Relaxed structures: HfS2Br2

In a sheet of HfS2Br2, one S atom in 12 (site 2 of 2) was replaced by N or Te. All runs used one cell of 30 atoms, in which the atoms and the in-plane lattice relaxed.

A sheet of HfS2Br2, relaxed in HSE06 (VASP):
30
Lattice="-10.1645 5.9638 0 -0.3018 -11.7811 0 0 0 16.9977" pbc="T T F"
S -0.375 -11.65 6.53
S -3.662 -5.735 6.53
S -6.95 0.18 6.53
Br -4.757 -8.953 6.914
Br -7.229 -6.455 6.914
Br -0.352 -6.504 6.914
Br -1.168 -3.087 6.914
Br -8.044 -3.038 6.914
Br -3.639 -0.589 6.914
S -1.168 -10.222 7.765
S -4.456 -4.307 7.765
S -7.744 1.608 7.765
Hf -5.057 -6.682 8.499
Hf -2.122 -5.05 8.499
Hf -8.999 -5.001 8.499
Hf -8.345 -0.767 8.499
Hf -1.468 -0.816 8.499
Hf -5.409 0.865 8.499
S -2.723 -7.425 9.233
S -6.01 -1.51 9.233
S -9.298 4.405 9.233
Br -6.827 -5.228 10.084
Br -2.422 -2.78 10.084
Br -9.299 -2.731 10.084
Br -3.238 0.638 10.084
Br -10.115 0.687 10.084
Br -5.709 3.135 10.084
S -3.517 -5.997 10.467
S -6.804 -0.082 10.467
S -10.092 5.833 10.467

A sheet of HfS2Br2, relaxed in PBEsol (VASP):
30
Lattice="-10.0285 5.8276 0 -0.3458 -11.5937 0 0 0 16.9977" pbc="T T F"
S -0.424 -11.452 6.526
S -3.652 -5.645 6.526
S -6.88 0.162 6.526
Br -4.717 -8.834 6.916
Br -7.183 -6.404 6.916
Br -0.382 -6.424 6.916
Br -7.944 -3.027 6.916
Br -1.143 -3.047 6.916
Br -3.609 -0.617 6.916
S -1.221 -10.019 7.784
S -4.448 -4.212 7.784
S -7.676 1.595 7.784
Hf -5.03 -6.596 8.499
Hf -8.918 -4.957 8.499
Hf -2.117 -4.977 8.499
Hf -8.257 -0.789 8.499
Hf -1.456 -0.809 8.499
Hf -5.345 0.83 8.499
S -2.698 -7.361 9.213
S -5.926 -1.554 9.213
S -9.154 4.253 9.213
Br -6.765 -5.149 10.081
Br -9.231 -2.719 10.081
Br -2.43 -2.739 10.081
Br -3.192 0.638 10.081
Br -9.993 0.658 10.081
Br -5.658 3.068 10.081
S -3.495 -5.928 10.471
S -6.722 -0.121 10.471
S -9.95 5.686 10.471

A sheet of HfS2Br2, relaxed in r2SCAN (VASP):
30
Lattice="-10.1639 5.9336 0 -0.3272 -11.7645 0 0 0 16.9977" pbc="T T F"
S -0.398 -11.636 6.522
S -3.677 -5.737 6.522
S -6.956 0.162 6.522
Br -4.76 -8.965 6.914
Br -7.249 -6.488 6.914
Br -0.364 -6.522 6.914
Br -8.039 -3.066 6.914
Br -1.154 -3.1 6.914
Br -3.643 -0.623 6.914
S -1.199 -10.197 7.758
S -4.477 -4.297 7.758
S -7.756 1.602 7.758
Hf -5.076 -6.682 8.499
Hf -9.021 -5.014 8.499
Hf -2.136 -5.048 8.499
Hf -8.355 -0.783 8.499
Hf -1.47 -0.817 8.499
Hf -5.415 0.851 8.499
S -2.735 -7.433 9.24
S -6.014 -1.533 9.24
S -9.293 4.366 9.24
Br -6.848 -5.208 10.084
Br -2.452 -2.765 10.084
Br -9.337 -2.731 10.084
Br -10.127 0.691 10.084
Br -3.242 0.657 10.084
Br -5.731 3.134 10.084
S -3.535 -5.993 10.476
S -6.814 -0.094 10.476
S -10.093 5.805 10.476

Te substituting for S (site 2 of 2) in a sheet of HfS2Br2, 1 in 12, relaxed in HSE06 (VASP):
30
Lattice="-10.2232 5.9652 0 -0.3317 -11.8316 0 0 0 16.9977" pbc="T T F"
S -3.689 -5.791 6.549
S -10.194 5.913 6.519
S -7.009 0.182 6.574
Br -4.87 -9.013 6.93
Br -7.256 -6.497 6.912
Br -0.329 -6.489 6.93
Br -8.024 -3.052 6.934
Br -1.206 -3.135 6.912
Br -3.726 -0.663 6.934
Te -1.363 -9.976 7.46
S -4.485 -4.36 7.779
S -7.798 1.601 7.822
Hf -5.104 -6.729 8.515
Hf -2.145 -5.085 8.515
Hf -9.053 -5.047 8.453
Hf -8.39 -0.785 8.537
Hf -1.489 -0.843 8.453
Hf -5.458 0.845 8.537
S -2.759 -7.465 9.242
S -6.062 -1.521 9.281
S -9.354 4.401 9.275
Br -6.889 -5.279 10.074
Br -9.324 -2.768 10.092
Br -2.434 -2.803 10.074
Br -10.201 0.643 10.11
Br -3.282 0.591 10.092
Br -5.715 3.136 10.11
S -10.199 5.922 10.353
S -3.549 -6.042 10.485
S -6.858 -0.089 10.51

Te substituting for S (site 2 of 2) in a sheet of HfS2Br2, 1 in 12, relaxed in PBEsol (VASP):
30
Lattice="-10.0872 5.8278 0 -0.3766 -11.6436 0 0 0 16.9977" pbc="T T F"
S -3.681 -5.699 6.534
S -10.069 5.796 6.52
S -6.939 0.163 6.569
Br -4.845 -8.895 6.923
Br -7.217 -6.44 6.913
Br -0.351 -6.398 6.923
Br -1.184 -3.087 6.913
Br -7.94 -3.04 6.94
Br -3.69 -0.678 6.94
Te -1.418 -9.77 7.526
S -4.477 -4.266 7.792
S -7.73 1.586 7.842
Hf -5.078 -6.646 8.504
Hf -8.975 -5.003 8.464
Hf -2.139 -5.012 8.504
Hf -8.303 -0.807 8.537
Hf -1.476 -0.835 8.464
Hf -5.394 0.81 8.537
S -2.733 -7.405 9.197
S -5.978 -1.565 9.259
S -9.208 4.246 9.25
Br -6.822 -5.201 10.071
Br -9.249 -2.758 10.099
Br -2.445 -2.768 10.071
Br -10.081 0.611 10.103
Br -3.238 0.583 10.099
Br -5.66 3.068 10.103
S -10.049 5.76 10.377
S -3.522 -5.985 10.477
S -6.776 -0.131 10.516

Te substituting for S (site 2 of 2) in a sheet of HfS2Br2, 1 in 12, relaxed in r2SCAN (VASP):
30
Lattice="-10.2287 5.94 0 -0.356 -11.823 0 0 0 16.9977" pbc="T T F"
S -3.704 -5.799 6.547
S -10.188 5.867 6.506
S -7.021 0.17 6.569
Br -4.885 -9.029 6.934
Br -7.275 -6.53 6.913
Br -0.338 -6.501 6.934
Br -1.198 -3.152 6.913
Br -8.023 -3.079 6.932
Br -3.734 -0.695 6.932
Te -1.387 -9.968 7.425
S -4.507 -4.355 7.775
S -7.816 1.599 7.821
Hf -9.077 -5.066 8.446
Hf -1.49 -0.849 8.446
Hf -5.126 -6.733 8.521
Hf -2.161 -5.085 8.521
Hf -8.405 -0.798 8.54
Hf -5.469 0.833 8.54
S -2.773 -7.474 9.259
S -6.07 -1.543 9.287
S -9.352 4.362 9.28
Br -6.916 -5.262 10.075
Br -9.371 -2.769 10.086
Br -2.464 -2.788 10.075
Br -10.218 0.65 10.115
Br -3.285 0.614 10.086
Br -5.741 3.138 10.115
S -10.206 5.899 10.351
S -3.571 -6.038 10.499
S -6.871 -0.102 10.522
